Relaxed crystal structures

EuBi2O4Br (P4/mmm), relaxed in PBE:
{"group": "P4/mmm", "cell": {"a": 3.948, "c": 9.42}, "sites": [["Eu", "1a", 0, 0, 0], ["Bi", "2h", 0.5, 0.5, 0.2694], ["O", "4i", 0, 0.5, 0.1526], ["Br", "1b", 0, 0, 0.5]]}

EuBrCl (Pnma), relaxed in PBE:
{"group": "Pnma", "cell": {"a": 7.88, "b": 4.58, "c": 9.127}, "sites": [["Eu", "4c", 0.2672, 0.25, 0.1227], ["Cl", "4c", 0.1436, 0.25, 0.4323], ["Br", "4c", 0.0273, 0.25, 0.8328]]}

Eu2O2Br (C2/m), relaxed in PBE:
{"group": "C2/m", "cell": {"a": 12.983, "b": 4, "c": 9.784, "beta": 123.36}, "sites": [["Eu", "4i", 0.6597, 0, 0.0522], ["Eu", "4i", 0.0479, 0, 0.2999], ["O", "4i", 0.8537, 0, 0.0762], ["O", "4i", 0.5513, 0, 0.1834], ["Br", "4i", 0.3298, 0, 0.3809]]}

EuGdO2Br (C2/m), relaxed in PBE:
{"group": "C2/m", "cell": {"a": 12.646, "b": 4.009, "c": 9.633, "beta": 121.57}, "sites": [["Gd", "4i", 0.6541, 0, 0.0447], ["Eu", "4i", 0.0465, 0, 0.3078], ["O", "4i", 0.8489, 0, 0.0668], ["O", "4i", 0.5477, 0, 0.1764], ["Br", "4i", 0.3283, 0, 0.37]]}

Eu2OBr2 (Ibam), relaxed in PBE:
{"group": "Ibam", "cell": {"a": 7.255, "b": 11.846, "c": 6.262}, "sites": [["Eu", "8j", 0.1882, 0.0933, 0], ["O", "4a", 0, 0, 0.25], ["Br", "8j", 0.1345, 0.3522, 0]]}

EuGd2O4Br (P4/mmm), relaxed in PBE:
{"group": "P4/mmm", "cell": {"a": 3.976, "c": 9.283}, "sites": [["Eu", "1a", 0, 0, 0], ["Gd", "2h", 0.5, 0.5, 0.2564], ["O", "4i", 0, 0.5, 0.1543], ["Br", "1b", 0, 0, 0.5]]}

Eu3O4Br (Cmcm), relaxed in PBE:
{"group": "Cmcm", "cell": {"a": 3.925, "b": 12.864, "c": 10.955}, "sites": [["Eu", "8f", 0, 0.6369, 0.028], ["Eu", "4c", 0, 0.9275, 0.25], ["O", "8f", 0, 0.8202, 0.0665], ["O", "8f", 0, 0.4771, 0.1279], ["Br", "4c", 0, 0.1734, 0.25]]}

Eu2(BO3)Br (P-3m1), relaxed in PBE:
{"group": "P-3m1", "cell": {"a": 5.315, "c": 10.382}, "sites": [["Eu", "2d", "1/3", "2/3", 0.073], ["Eu", "2d", "2/3", "1/3", 0.2983], ["B", "2c", 0, 0, 0.1336], ["O", "6i", 0.8491, 0.1509, 0.1319], ["Br", "2d", "1/3", "2/3", 0.3848]]}

Eu2AsBr (R-3m), relaxed in PBE:
{"group": "R-3m", "cell": {"a": 4.41, "c": 21.772}, "sites": [["Eu", "6c", 0, 0, 0.2608], ["As", "3a", 0, 0, 0], ["Br", "3b", 0, 0, 0.5]]}

Eu2BrCl3 (Pmn21), relaxed in PBE:
{"group": "Pmn2_1", "cell": {"a": 4.597, "b": 7.69, "c": 9.117}, "sites": [["Eu", "2a", 0, 0.0061, 0.122], ["Eu", "2a", 0, 0.4981, 0.4011], ["Cl", "2a", 0, 0.8804, 0.4309], ["Cl", "2a", 0, 0.4031, 0.0823], ["Br", "2a", 0, 0.7809, 0.8337], ["Cl", "2a", 0, 0.2575, 0.6594]]}
